Relaxed surfaces of Mg4P6N12Te (I-43m)

Miller indices refer to the conventional cell with roughly a = 8.4 Å. A slab's termination, or an adsorbate's site, needn't be the most stable one. Unless it was free, the lattice is the bulk crystal's, which may come from another functional.

A (110) slab (8 Mg, 24 N, 12 P and 2 Te atoms), relaxed in r2SCAN with the first 20 atoms held:
46
Lattice="7.2842 0 0 -2.4281 6.8676 0 0 0 24.7281" pbc="T T F"
P 3.642 0 10.134
P -1.214 3.434 10.134
N 3.085 1.474 10.554
N 0.361 3.4 10.554
Mg 3.946 5.58 10.878
N 5.218 2.956 11.439
N 2.789 3.945 11.381
N 1.048 5.905 11.439
P 3.642 2.575 11.621
P 1.214 4.292 11.621
Te 0 0 13.107
Mg 2.73 0 13.107
N 3.476 1.926 13.107
Mg -0.91 2.574 13.107
N 0.657 3.919 13.107
P 3.642 2.575 14.594
P 1.214 4.292 14.594
N 5.218 2.956 14.776
N 2.789 3.945 14.834
N 1.048 5.905 14.776
Te 2.539 3.591 7.048
N 5.148 0.797 7.124
Mg 5.354 3.226 7.084
N -0.965 5.119 7.124
Mg 1.257 6.123 7.084
N 0.265 0.375 8.537
P 5.942 0.821 8.517
P -1.206 5.876 8.517
N 6.002 2.437 8.86
N 0.297 6.471 8.86
Mg 1.464 2.07 9.252
N 5.507 4.909 9.736
N 2.793 6.829 9.736
Mg 3.935 5.565 15.271
N 3.101 1.481 15.691
N 0.363 3.418 15.691
P 6.049 3.434 16.099
P 1.221 6.848 16.099
N 5.509 4.937 16.438
N 2.818 6.84 16.438
Mg 1.47 2.079 16.681
N 0.37 0.523 17.373
N 5.89 2.499 17.398
N 0.393 6.386 17.398
P 6.062 0.916 17.493
P -1.157 6.021 17.493

A (100) slab (12 Mg, 36 N, 18 P and 3 Te atoms), relaxed in r2SCAN:
69
Lattice="8.411 0 0 0 8.411 0 0 0 26.9365" pbc="T T F"
P 4.206 0 7.073
N 4.786 1.24 7.921
N 3.625 7.171 7.921
Mg 6.89 1.974 8.139
Mg 1.521 6.437 8.139
N 7.758 3.827 8.313
N 0.653 4.584 8.313
N 2.963 3.005 8.704
N 5.448 5.406 8.704
Te 0 0 9.136
P 4.216 2.163 9.196
P 4.195 6.248 9.196
P 1.906 4.067 9.276
P 6.505 4.344 9.276
N 5.661 2.903 9.647
N 2.75 5.508 9.647
N 3.678 1.27 10.47
N 4.733 7.141 10.47
N 1.245 3.513 10.658
N 7.166 4.898 10.658
Mg 1.651 1.526 10.841
Mg 6.76 6.885 10.841
P 4.206 0 11.352
P 0 4.206 11.465
Mg 5.771 2.632 11.786
Mg 2.64 5.779 11.786
N 5.449 0.601 12.224
N 2.962 7.81 12.224
N 7.729 2.99 12.306
N 0.682 5.421 12.306
N 1.198 1.194 12.816
N 7.213 7.217 12.816
P 2.082 0 13.468
P 6.329 0 13.468
P 0 2.088 13.468
Te 4.206 4.206 13.468
P 0 6.323 13.468
N 7.213 1.194 14.12
N 1.198 7.217 14.12
N 0.682 2.99 14.63
N 7.729 5.421 14.63
N 2.962 0.601 14.712
N 5.449 7.81 14.712
Mg 2.64 2.632 15.15
Mg 5.771 5.779 15.15
P 0 4.206 15.472
P 4.206 0 15.585
Mg 6.76 1.526 16.095
Mg 1.651 6.885 16.095
N 7.166 3.513 16.279
N 1.245 4.898 16.279
N 4.733 1.27 16.467
N 3.678 7.141 16.467
N 2.75 2.903 17.29
N 5.661 5.508 17.29
P 4.195 2.163 17.741
P 6.505 4.067 17.66
P 1.906 4.344 17.66
P 4.216 6.248 17.741
Te 0 0 17.8
N 5.448 3.005 18.232
N 2.963 5.406 18.232
N 0.653 3.827 18.624
N 7.758 4.584 18.624
Mg 1.521 1.974 18.797
Mg 6.89 6.437 18.797
N 3.625 1.24 19.016
N 4.786 7.171 19.016
P 4.206 0 19.863

A (211) slab (12 Mg, 36 N, 18 P and 3 Te atoms), relaxed in r2SCAN with the first 25 atoms held:
69
Lattice="7.2842 0 0 0 11.895 0 0 0 24.6214" pbc="T T F"
N 3.085 3.394 10.594
N 3.085 8.501 10.594
N 3.476 5.947 11.046
Mg 1.518 2.229 11.266
Mg 1.518 9.666 11.266
N 5.904 1.668 11.59
N 5.904 10.227 11.59
P 3.642 4.461 11.695
Mg 6.374 5.947 11.694
P 3.642 7.434 11.695
N 5.218 4.279 12.076
N 5.218 7.616 12.076
N 0.361 3.394 12.52
N 0.361 8.501 12.52
Te 2.428 0 12.553
Mg 5.159 0 12.553
P 6.07 2.974 12.553
P 6.07 8.921 12.553
N 0.657 5.947 13.039
N 2.789 4.221 13.065
N 2.789 7.674 13.065
P 1.214 4.461 13.412
P 1.214 7.434 13.412
N 5.513 2.553 14.028
N 5.513 9.342 14.028
N 0.245 2.648 7.148
N 1.055 0.113 7.663
Mg 5.959 3.741 7.805
P 1.021 1.733 8.148
Mg 5.601 7.57 8.051
N 3.606 7.684 8.073
N 3.964 4.396 8.172
N 2.642 1.955 8.435
Mg 3.918 0.357 8.479
P 1.378 10.829 8.59
N 2.883 10.341 8.658
Mg 2.955 5.977 8.899
N 5.084 2.295 9.043
Te 0.12 5.864 9.002
P 3.644 3.131 9.058
P 3.665 8.86 9.099
N 5.272 9.291 9.107
N 0.398 10.123 9.609
N 5.551 11.837 9.608
N 0.352 1.709 9.679
P 6.077 1.455 9.993
P 6.064 10.365 9.977
N 6.156 0.019 14.403
Mg 3.996 3.904 14.738
Mg 4.012 7.994 14.718
Mg 1.198 0.025 15.037
N 1.047 4.305 14.978
N 1.027 7.511 15.048
P 6.122 1.51 15.123
P 6.151 10.404 15.097
N 0.386 10.133 15.494
N 0.342 1.777 15.63
N 2.775 9.249 15.967
N 2.731 2.677 16.072
P 1.085 3.164 16.125
P 1.105 8.754 16.14
Mg 0.366 5.78 16.251
Te 4.847 5.959 16.34
P 3.627 10.487 16.299
P 3.587 1.427 16.356
N 5.112 1.547 16.389
N 5.159 10.387 16.388
N 2.845 0.001 16.467
N 0.703 3.97 17.421

A (111) slab (20 Mg, 60 N, 30 P and 5 Te atoms), relaxed in r2SCAN with the first 44 atoms held:
115
Lattice="11.895 0 0 5.9475 10.3014 0 0 0 26.1564" pbc="T T F"
N 10.227 2.956 10.86
N 13.563 2.956 10.86
N 7.674 7.379 10.86
N 16.116 7.379 10.86
N 9.342 10.268 10.86
N 14.448 10.268 10.86
N 5.947 0.485 11.156
N 3.394 4.908 11.156
N 8.501 4.908 11.156
N 4.279 2.471 11.546
N 7.616 2.471 11.546
N 5.947 5.36 11.546
P 4.461 0.858 11.712
P 7.434 0.858 11.712
P 2.974 3.434 11.712
P 8.921 3.434 11.712
P 4.461 6.009 11.712
P 7.434 6.009 11.712
Mg 11.895 2.574 12.016
Mg 8.177 9.014 12.016
Mg 15.613 9.014 12.016
Te 0 0 12.926
Mg 11.895 6.868 13.229
N 4.221 0.511 13.288
N 7.674 0.511 13.288
N 2.553 3.4 13.288
N 9.342 3.4 13.288
N 4.279 6.39 13.288
N 7.616 6.39 13.288
N 11.895 3.919 13.584
N 9.342 8.342 13.584
N 14.448 8.342 13.584
N 10.227 5.905 13.974
N 13.563 5.905 13.974
N 11.895 8.794 13.974
P 10.408 4.292 14.14
P 13.382 4.292 14.14
P 8.921 6.868 14.14
P 14.869 6.868 14.14
P 10.408 9.443 14.14
P 13.382 9.443 14.14
Mg 3.718 2.147 14.444
Mg 8.177 2.147 14.444
Mg 5.947 6.008 14.444
Te 5.961 3.425 6.012
Mg 3.987 2.246 7.478
Mg 7.922 2.294 7.532
Mg 5.996 5.725 7.479
N 4.275 0.499 8.383
N 7.635 0.513 8.393
N 2.604 3.366 8.363
N 9.321 3.433 8.393
N 7.653 6.35 8.382
N 4.335 6.363 8.364
Mg 11.893 0.001 8.656
N 11.903 2.919 8.867
N 8.466 8.847 8.853
N 15.32 8.836 8.866
N 1.685 0.955 9.038
N 10.212 0.972 9.048
N 5.963 8.364 9.037
Mg 2.993 5.139 9.091
P 3.034 0.017 9.231
P 8.877 0.011 9.242
P 1.535 2.598 9.24
P 10.377 2.608 9.242
Mg 9.18 5.295 9.153
P 4.465 7.673 9.24
P 7.451 7.665 9.231
Mg 11.899 10.005 9.153
Te 11.227 7.253 10.261
Mg 5.954 3.43 11.003
Te 5.947 3.434 15.532
Mg -0.001 0.001 15.619
N 10.188 3.961 15.727
N 13.615 3.958 15.722
N 8.513 6.832 15.722
N 15.264 6.841 15.727
N 10.232 9.801 15.727
N 13.556 9.812 15.722
N 2.539 1.459 15.952
N 9.363 1.47 15.952
N 5.94 7.373 15.951
N 11.909 1.919 16.328
N 7.602 9.331 16.326
N 16.174 9.354 16.328
P 8.934 0.005 16.55
P 10.446 2.55 16.518
P 7.423 7.735 16.548
P 16.358 7.771 16.518
P 8.881 10.282 16.517
P 1.485 2.563 16.55
Mg 9.816 5.69 16.869
Mg 13.956 5.653 16.876
Mg 11.915 9.258 16.87
N 3.352 0.048 18.094
N 8.53 0.06 18.098
N 1.733 2.887 18.097
N 10.176 2.88 18.094
N 4.312 7.372 18.094
N 7.578 7.359 18.097
Te 11.895 6.868 18.187
Mg 5.944 3.434 18.298
N 5.957 0.489 18.431
N 3.394 4.896 18.435
N 8.492 4.916 18.432
P 4.477 0.993 18.556
P 8.795 3.382 18.555
P 4.568 5.927 18.557
N 4.286 2.48 19.037
N 7.601 2.473 19.033
N 5.953 5.348 19.036
P 7.514 0.752 19.068
P 2.838 3.417 19.074
P 7.486 6.132 19.065

A (111) slab (20 Mg, 60 N, 30 P and 5 Te atoms), relaxed in r2SCAN with the first 44 atoms held:
115
Lattice="11.895 0 0 5.9475 10.3014 0 0 0 26.1564" pbc="T T F"
N 10.227 2.956 10.86
N 13.563 2.956 10.86
N 7.674 7.379 10.86
N 16.116 7.379 10.86
N 9.342 10.268 10.86
N 14.448 10.268 10.86
N 5.947 0.485 11.156
N 3.394 4.908 11.156
N 8.501 4.908 11.156
N 4.279 2.471 11.546
N 7.616 2.471 11.546
N 5.947 5.36 11.546
P 4.461 0.858 11.712
P 7.434 0.858 11.712
P 2.974 3.434 11.712
P 8.921 3.434 11.712
P 4.461 6.009 11.712
P 7.434 6.009 11.712
Mg 11.895 2.574 12.016
Mg 8.177 9.014 12.016
Mg 15.613 9.014 12.016
Te 0 0 12.926
Mg 11.895 6.868 13.229
N 4.221 0.511 13.288
N 7.674 0.511 13.288
N 2.553 3.4 13.288
N 9.342 3.4 13.288
N 4.279 6.39 13.288
N 7.616 6.39 13.288
N 11.895 3.919 13.584
N 9.342 8.342 13.584
N 14.448 8.342 13.584
N 10.227 5.905 13.974
N 13.563 5.905 13.974
N 11.895 8.794 13.974
P 10.408 4.292 14.14
P 13.382 4.292 14.14
P 8.921 6.868 14.14
P 14.869 6.868 14.14
P 10.408 9.443 14.14
P 13.382 9.443 14.14
Mg 3.718 2.147 14.444
Mg 8.177 2.147 14.444
Mg 5.947 6.008 14.444
Te 5.965 3.424 6.015
Mg 3.996 2.254 7.495
Mg 7.92 2.295 7.546
Mg 5.993 5.713 7.495
N 4.279 0.503 8.394
N 7.625 0.51 8.401
N 2.605 3.375 8.373
N 9.319 3.442 8.4
N 7.651 6.344 8.394
N 4.327 6.358 8.373
Mg 11.887 0.005 8.676
N 8.476 8.842 8.844
N 11.903 2.908 8.854
N 15.328 8.841 8.853
N 10.204 0.976 9.046
N 1.685 0.953 9.05
Mg 14.844 5.165 9.101
N 5.964 8.366 9.05
P 3.034 0.013 9.236
P 8.874 0.009 9.241
P 1.533 2.596 9.238
P 10.377 2.612 9.241
Mg 9.203 5.311 9.16
P 4.466 7.676 9.238
P 7.453 7.668 9.236
Mg 11.897 9.977 9.16
Te 11.376 7.167 10.233
Mg 5.953 3.43 11.004
Te 5.947 3.434 15.535
Mg -0.001 0.001 15.626
N 10.187 3.961 15.726
N 13.617 3.957 15.721
N 8.512 6.832 15.721
N 15.266 6.84 15.726
N 10.232 9.802 15.726
N 13.556 9.814 15.721
N 2.538 1.459 15.951
N 9.364 1.469 15.951
N 5.94 7.375 15.95
N 11.91 1.92 16.329
N 7.603 9.33 16.328
N 16.173 9.353 16.329
P 10.446 2.551 16.519
P 7.423 7.735 16.55
P 16.358 7.77 16.519
P 8.881 10.282 16.519
P 8.934 0.006 16.551
P 1.487 2.563 16.553
Mg 13.973 5.642 16.878
Mg 9.799 5.682 16.872
Mg 11.915 9.277 16.872
N 3.355 0.048 18.094
N 8.526 0.06 18.097
N 1.734 2.891 18.098
N 10.174 2.882 18.094
N 4.312 7.37 18.094
N 7.579 7.356 18.096
Te 11.896 6.868 18.152
Mg 5.942 3.435 18.304
N 5.957 0.489 18.439
N 3.394 4.895 18.441
N 8.492 4.917 18.44
P 4.477 0.994 18.562
P 8.794 3.382 18.56
P 4.569 5.926 18.563
N 4.285 2.48 19.041
N 7.6 2.473 19.036
N 5.954 5.35 19.042
P 7.515 0.752 19.074
P 2.833 3.417 19.086
P 7.487 6.136 19.075

A (321) slab (20 Mg, 60 N, 30 P and 5 Te atoms), relaxed in r2SCAN with the first 43 atoms held:
115
Lattice="7.2842 0 0 -2.4281 18.1699 0 0 0 25.9162" pbc="T T F"
N 0.361 7.942 11.064
Mg -0.91 18.007 11.17
N 5.218 12.248 11.338
N 5.513 9.642 11.365
N 3.476 17.394 11.382
P 6.07 8.112 11.45
P 3.642 12.654 11.45
N 3.476 3.53 11.656
N 3.085 6.122 11.695
N 0.361 11.332 11.717
P 3.642 1.947 12.012
P -1.214 11.032 12.012
Te 0 15.574 12.012
Mg 2.73 15.574 12.012
Mg 6.374 3.407 12.292
N 5.218 1.697 12.352
P 6.07 0.324 12.574
N 0.361 0.744 12.621
P 3.642 4.867 12.574
Mg 1.518 7.139 12.575
N 5.218 4.973 12.983
N 5.904 7.629 12.999
N 3.085 12.788 12.977
N 2.789 1.453 13.312
Mg 1.518 11.517 13.418
N 0.657 3.153 13.613
N 0.361 5.758 13.586
N -1.38 10.905 13.63
P 1.214 1.622 13.698
P 6.07 6.165 13.698
N 3.476 15.21 13.904
N 3.085 17.803 13.943
N 2.789 4.843 13.964
P 1.214 4.542 14.26
Te 2.428 9.085 14.26
Mg 5.159 9.085 14.26
P 3.642 13.627 14.26
Mg -0.91 15.088 14.54
N 5.218 13.378 14.6
Mg 3.946 0.65 14.823
P -1.214 12.005 14.822
P 3.642 16.548 14.822
N 0.361 12.424 14.869
N -1.399 16.601 7.221
N 0.288 1.107 7.256
N 0.51 14.856 7.948
P -1.061 15.317 7.948
P 1.04 0.01 8.033
Mg 1.624 16.815 8.037
Mg 5.968 2.036 8.05
N 2.858 13.616 8.202
N 2.664 0.049 8.355
N 3.982 2.499 8.513
N 0.286 7.513 8.48
P 1.343 13.599 8.519
Mg 5.951 6.296 8.833
N 5.336 14.338 8.813
N 5.109 0.285 8.977
N 3.917 5.674 9.073
N 3.196 16.049 9.086
P 3.661 1.117 9.172
P 3.728 14.558 9.208
N 1.075 9.941 9.409
N 0.612 12.558 9.408
Mg 3.069 3.938 9.525
N -2.046 17.775 9.519
Te 0.142 3.971 9.616
P 1.058 8.301 9.615
P 3.683 17.491 9.78
N 2.671 7.998 9.881
P 3.645 6.702 10.239
Mg 3.777 9.628 10.288
P 1.218 11.199 10.312
N 5.128 7.396 10.39
Mg -0.887 13.564 10.476
N 3.106 1.08 10.73
N 2.8 11.454 10.701
N 3.539 14.118 10.754
N 1.072 1.125 15.212
N 5.496 6.296 15.225
N -2.058 16.642 15.175
Mg 4.031 4.826 15.642
N 2.79 13.148 15.582
N 1.01 4.301 15.89
P 1.202 13.385 15.904
N 0.629 14.884 15.873
N 0.278 17.476 16.042
P -1.338 17.869 16.034
N 6.053 8.743 16.101
N 2.758 16.576 16.139
N 5.521 11.341 16.208
P 6.108 7.131 16.487
Mg 0.225 2.278 16.639
P 1.239 16.282 16.633
Mg 1.356 8.569 16.747
Te 4.772 2.467 16.82
N 0.376 6.822 16.8
P 1.161 5.389 17.106
N 2.797 5.864 17.065
P -1.279 10.054 17.093
Mg 4.092 12.542 17.186
N 0.292 0.092 17.372
N 0.341 10.186 17.548
N 0.977 12.87 17.483
P 3.651 7.03 17.676
N 5.182 6.778 17.762
P 1.349 11.355 17.763
Mg 3.647 16.879 17.963
N 2.963 8.382 18.052
N 2.83 11.05 18.096
N 1.421 16.126 18.197
N 5.182 9.96 18.421
Mg 0.195 14.596 18.498
P 3.67 9.736 18.936
Te 4.835 14.487 19.023

A (310) slab (16 Mg, 48 N, 24 P and 4 Te atoms), relaxed in r2SCAN with the first 36 atoms held:
92
Lattice="8.411 0 0 -4.2055 13.299 0 0 0 24.9333" pbc="T T F"
N 7.785 1.116 10.566
Mg 5.782 0.666 10.791
N -1.221 8.005 10.916
N 0.626 9.867 10.91
P -2.103 6.65 11.124
P 2.103 6.65 11.124
N 0.626 3.432 11.338
N -1.221 5.294 11.332
Mg -2.629 12.633 11.457
N -0.626 12.183 11.682
P 0 1.995 11.789
Mg 2.629 3.657 11.788
P 0 8.644 11.789
N 2.985 5.67 12.084
N 1.221 7.609 12.104
N 1.221 1.122 12.428
N 5.426 6.857 12.48
Te 4.206 10.639 12.454
N 5.426 0.37 12.804
N 7.191 2.31 12.824
Mg 6.835 4.323 13.119
P 4.206 5.985 13.119
P 0 12.634 13.119
N -0.626 9.095 13.226
Mg -2.629 8.645 13.451
N 2.985 2.686 13.576
N 4.831 4.548 13.57
P 2.103 1.33 13.784
P 6.308 1.33 13.784
N 0.626 11.411 13.998
N -1.221 13.273 13.991
Mg 1.576 7.314 14.116
N 3.58 6.863 14.342
P 4.206 3.325 14.449
P 0 9.974 14.449
Mg 2.629 11.636 14.448
N 1.505 3.876 7.202
N -2.978 11.01 7.545
N -1.185 13.087 7.51
Mg 2.548 1.695 7.595
N 3.894 6.178 7.916
P 0.403 3.299 8.101
N 0.554 1.75 8.241
Mg 2.12 5.473 8.182
P 4.334 10.139 8.167
N 2.973 13.229 8.278
P 2.004 11.998 8.421
P -2.01 12.116 8.374
Mg 5.461 4.841 8.642
N 4.82 8.691 8.596
N 2.857 10.495 8.581
N -0.654 4.154 8.99
P 4.192 7.188 9.069
P -0.053 0.543 9.154
Mg -1.71 9.097 9.285
N -1.17 11.016 9.368
N -3.039 12.839 9.488
Te 4.177 2.673 9.655
N 5.499 6.498 9.778
N 1.268 12.137 9.891
N 1.214 5.689 10.106
N 3.002 7.613 10.151
P -0.022 4.655 10.458
Mg 2.583 9.605 10.473
P -0.005 11.312 10.454
N 7.221 0.33 14.717
N 5.437 2.298 14.777
N 1.295 9.133 15.043
N 1.264 1.507 15.108
Te 0.031 5.312 15.205
N 5.413 8.412 15.404
N -1.123 10.24 15.561
P 4.263 7.35 15.743
P -0.026 0.789 15.805
N 3.595 3.833 15.91
Mg -1.377 12.351 15.891
P 2.384 9.281 16.148
Mg 1.17 3.083 16.343
N -3.543 12.563 16.258
N 2.924 10.768 16.352
P -1.934 9.103 16.536
N 3.054 8.006 16.643
N 4.835 6.172 16.66
P 4.704 4.604 16.788
P 4.47 11.152 16.762
N -0.383 1.76 16.965
Mg 6.064 2.099 16.982
Mg -1.584 6.202 17.325
N -1.12 8.123 17.386
N -2.958 10.172 17.38
N 5.844 4.037 17.631
Te 4.26 0.168 17.962

A (411) slab (24 Mg, 72 N, 36 P and 6 Te atoms), relaxed in r2SCAN with the first 50 atoms held:
138
Lattice="11.895 0 0 -5.9475 12.6165 0 0 0 27.3805" pbc="T T F"
N -3.394 10.391 11.696
N 3.394 10.391 11.696
P 4.461 7.009 11.795
P 7.434 7.009 11.795
N -1.668 4.804 12.31
N 1.668 4.804 12.31
Te 0 8.411 12.291
N 5.947 10.247 12.276
Mg 5.947 4.38 12.537
N 3.394 0.236 12.566
N 8.501 0.236 12.566
N 4.279 5.597 12.59
N 7.616 5.597 12.59
Mg 2.229 1.927 12.787
Mg 9.666 1.927 12.787
P -4.461 9.813 12.786
P 4.461 9.813 12.786
N 4.221 8.202 12.881
N 7.674 8.202 12.881
Mg 0 5.784 13.034
N 0 12.6 13.107
P 2.974 4.906 13.282
P 8.921 4.906 13.282
N 3.394 3.381 13.678
N 8.501 3.381 13.678
P 4.461 0 13.777
P 7.434 0 13.777
Te 0 1.402 14.273
N 5.947 3.238 14.258
N -4.279 10.411 14.292
N 4.279 10.411 14.292
N -2.553 5.843 14.549
N 2.553 5.843 14.549
Mg 0 9.987 14.52
N -1.668 11.204 14.573
N 1.668 11.204 14.573
P 4.461 2.804 14.769
P 7.434 2.804 14.769
Mg 3.718 7.535 14.769
Mg 8.177 7.535 14.769
N 4.221 1.193 14.863
N 7.674 1.193 14.863
Mg 5.947 11.391 15.016
N 0 5.59 15.09
P -2.974 10.514 15.264
P 2.974 10.514 15.264
N -2.553 8.989 15.661
N 2.553 8.989 15.661
P -1.487 5.607 15.76
P 1.487 5.607 15.76
N 0 8.49 7.264
N 0 11.583 8.149
P -1.291 8.371 8.184
P 1.291 8.371 8.184
N 4.214 5.751 8.313
N 7.681 5.751 8.313
N -1.711 6.901 8.516
N 1.711 6.901 8.516
N 2.55 1.856 8.559
N 9.345 1.856 8.559
Mg 3.672 3.56 8.628
Mg 8.223 3.56 8.628
Mg 0 5.687 8.734
P -1.471 11.307 8.799
P 1.471 11.307 8.799
N -1.892 9.6 8.927
N 1.892 9.6 8.927
Mg 5.947 6.241 9.046
N 0 1.21 9.278
P 3.094 6.15 9.31
P 8.801 6.15 9.31
P 1.542 1.455 9.7
P 10.353 1.455 9.7
N 2.422 4.741 9.734
N 9.473 4.741 9.734
Te 5.947 2.88 10.135
N 0 4.576 10.349
N -1.572 11.746 10.377
N 1.572 11.746 10.377
N -4.146 12.593 10.491
N 4.146 12.593 10.491
N -3.375 7.195 10.573
N 3.375 7.195 10.573
Mg 5.947 11.75 10.729
P -1.471 4.127 10.856
P 1.471 4.127 10.856
Mg -2.313 8.902 10.891
Mg 2.313 8.902 10.891
N 1.663 2.537 10.971
N 10.232 2.537 10.971
Mg 5.947 0.3 11.063
N 5.947 6.986 11.095
P -2.933 11.914 11.288
P 2.933 11.914 11.288
Mg 0 3.218 16.346
N 4.361 3.36 16.258
N 7.534 3.36 16.258
Te 5.947 7.043 16.341
N 0 8.96 16.389
N -1.741 4.208 16.535
N 1.741 4.208 16.535
N -3.358 11.459 16.554
N 3.358 11.459 16.554
Mg 3.91 0.557 16.818
Mg 7.985 0.557 16.818
P -1.512 8.383 16.759
P 1.512 8.383 16.759
N -1.711 6.801 16.86
N 1.711 6.801 16.86
N 5.947 11.244 16.997
P 3.154 3.702 17.277
P 8.741 3.702 17.277
Mg 5.947 4.37 17.486
N 2.66 2.095 17.719
N 9.235 2.095 17.719
P -4.492 11.259 17.711
P 4.492 11.259 17.711
N 0 2.086 18.184
P 1.433 1.351 18.264
P 10.462 1.351 18.264
N -1.8 9.055 18.25
N 1.8 9.055 18.25
N 3.798 4.525 18.418
N 8.097 4.525 18.418
Mg 0 10.139 18.372
Te 5.947 0.165 18.623
N -4.394 9.925 18.614
N 4.394 9.925 18.614
N -4.361 12.51 18.736
N 4.361 12.51 18.736
P -3.29 8.83 18.839
P 3.29 8.83 18.839
Mg -2.581 6.008 18.902
Mg 2.581 6.008 18.902
Mg 5.947 8.182 18.905
N 3.845 7.541 19.441
N 8.05 7.541 19.441
Te 0 5.713 20.132

A (221) slab (32 Mg, 96 N, 48 P and 8 Te atoms), relaxed in r2SCAN with the first 69 atoms held:
184
Lattice="11.895 0 0 5.9475 17.8425 0 0 0 25.7707" pbc="T T F"
P 8.921 10.904 10.901
P 14.869 10.904 10.901
N 2.553 7.335 11.024
N 9.342 7.335 11.024
N 10.227 9.932 11.003
N 13.563 9.932 11.003
Mg 2.229 2.479 11.076
Mg 9.666 2.479 11.076
N 11.895 7.915 11.167
Mg 5.947 10.159 11.427
Mg 5.947 14.621 11.425
N 8.501 16.136 11.366
N 15.289 16.136 11.366
Te 11.895 3.965 11.602
P 10.408 8.426 11.602
P 13.382 8.426 11.602
N 10.227 14.177 11.612
N 13.563 14.177 11.612
N 5.947 16.677 11.618
P 7.434 17.347 11.602
P 16.356 17.347 11.602
N 4.221 4.555 11.81
N 7.674 4.555 11.81
P 8.921 14.869 12.302
P 14.869 14.869 12.302
N 8.501 11.3 12.426
N 15.289 11.3 12.426
N 7.616 13.897 12.405
N 16.174 13.897 12.405
Mg 3.718 6.444 12.478
Mg 8.177 6.444 12.478
N 5.947 11.88 12.569
Mg 5.947 0.743 12.827
N 3.394 2.258 12.767
N 8.501 2.258 12.767
Mg 11.895 14.124 12.829
N 1.668 0.3 13.014
N 10.227 0.3 13.014
N 5.947 2.799 13.02
P 4.461 3.469 13.003
P 7.434 3.469 13.003
Te 5.947 7.93 13.003
P 4.461 12.391 13.003
P 7.434 12.391 13.003
N 10.169 8.52 13.212
N 13.621 8.52 13.212
P 2.974 0.991 13.704
P 8.921 0.991 13.704
N 4.279 0.019 13.807
N 7.616 0.019 13.807
N 9.342 15.265 13.827
N 14.448 15.265 13.827
Mg 9.666 10.409 13.88
Mg 14.124 10.409 13.88
N 11.895 15.845 13.971
Mg 11.895 0.247 14.231
Mg 11.895 4.708 14.229
N 2.553 6.223 14.169
N 9.342 6.223 14.169
N 4.279 4.265 14.416
N 7.616 4.265 14.416
N 11.895 6.764 14.422
P 10.408 7.434 14.405
P 13.382 7.434 14.405
Te 11.895 11.895 14.405
P 10.408 16.356 14.405
P 13.382 16.356 14.405
N 4.221 12.485 14.614
N 7.674 12.485 14.614
N 2.591 4.267 7.209
N 9.305 4.266 7.209
N 4.416 2.299 7.313
N 7.479 2.3 7.313
Mg 11.895 2.415 7.482
N 11.895 4.614 7.618
N 3.88 10.762 7.697
N 8.017 10.762 7.696
Mg 5.947 16.303 7.833
P 10.373 5.131 7.865
P 13.418 5.132 7.864
P 3.204 2.94 8.047
P 8.691 2.939 8.047
N 1.947 1.895 8.084
N 9.948 1.895 8.084
Mg 8.56 12.659 8.238
Mg 15.231 12.66 8.239
N 7.964 16.905 8.222
N 15.825 16.905 8.222
N 11.895 0.553 8.353
Mg 5.947 2 8.529
N 5.948 9.13 8.521
N 3.57 8.229 8.57
N 8.327 8.229 8.569
P 4.381 9.651 8.705
P 7.515 9.65 8.705
Te 5.948 13.668 8.653
P 1.557 0.445 8.807
P 10.338 0.445 8.807
N 10.235 6.363 8.809
N 13.555 6.364 8.808
Mg 5.947 7.072 8.782
N 9.83 14.262 8.862
N 13.96 14.262 8.862
Mg 9.426 16.144 9.377
Mg 14.363 16.144 9.377
P 3.085 7.053 9.494
P 8.811 7.052 9.493
N 3.349 3.454 9.627
N 8.546 3.454 9.627
N 4.338 6.001 9.595
N 7.557 6.001 9.595
N 5.947 3.892 9.787
N 9.435 12.104 10.01
N 14.355 12.104 10.01
Mg 11.896 6.247 10.125
N 11.895 12.88 10.083
P 10.347 13.461 10.123
P 13.443 13.46 10.123
Te 11.895 17.566 10.126
P 4.482 4.457 10.192
P 7.413 4.457 10.192
N 4.273 10.17 10.28
N 7.622 10.17 10.279
Mg 11.895 10.886 10.301
N 1.741 0.627 10.433
N 10.154 0.627 10.433
P 2.91 4.894 15.044
P 8.985 4.893 15.044
N 2.557 1.386 15.185
N 9.338 1.386 15.185
N 1.623 3.974 15.231
N 10.272 3.974 15.231
Mg 7.969 14.499 15.195
Mg 15.821 14.499 15.195
N 11.895 1.952 15.441
N 3.445 10.127 15.508
N 8.45 10.127 15.508
Mg 5.948 3.78 15.626
Mg 5.948 8.788 15.56
N 5.948 10.731 15.746
N 10.219 8.196 15.837
N 13.571 8.196 15.837
P 4.481 11.381 15.771
P 7.414 11.381 15.771
P 1.506 2.401 15.915
P 10.389 2.401 15.915
N 10.17 16.511 16.046
N 13.621 16.512 16.046
Te 5.948 16.035 16.119
P 8.99 8.993 16.546
P 14.8 8.993 16.546
N 3.349 5.362 16.627
N 8.547 5.361 16.627
N 5.948 5.839 16.654
P 4.465 6.445 16.697
P 7.43 6.445 16.697
N 4.315 7.982 16.66
N 7.581 7.982 16.66
Mg 3.516 0.946 16.91
Mg 8.379 0.945 16.91
N 9.267 14.148 16.894
N 14.524 14.149 16.894
N 11.896 14.565 17.046
Mg 11.895 8.198 17.15
P 10.433 15.32 17.099
P 13.358 15.321 17.101
N 4.241 12.085 17.2
N 7.654 12.085 17.2
Mg 11.895 12.319 17.211
N 1.998 2.403 17.411
N 9.897 2.403 17.411
P 9.03 12.717 17.512
P 14.76 12.718 17.512
Te 5.948 2.002 17.699
Mg 1.864 4.315 17.842
Mg 10.031 4.315 17.842
N 9.352 9.393 18.007
N 14.439 9.393 18.007
N 11.895 10.103 18.072
N 10.182 12.021 18.283
N 13.609 12.021 18.283
P 10.38 10.34 18.849
P 13.41 10.341 18.849
Te 11.895 5.983 18.903
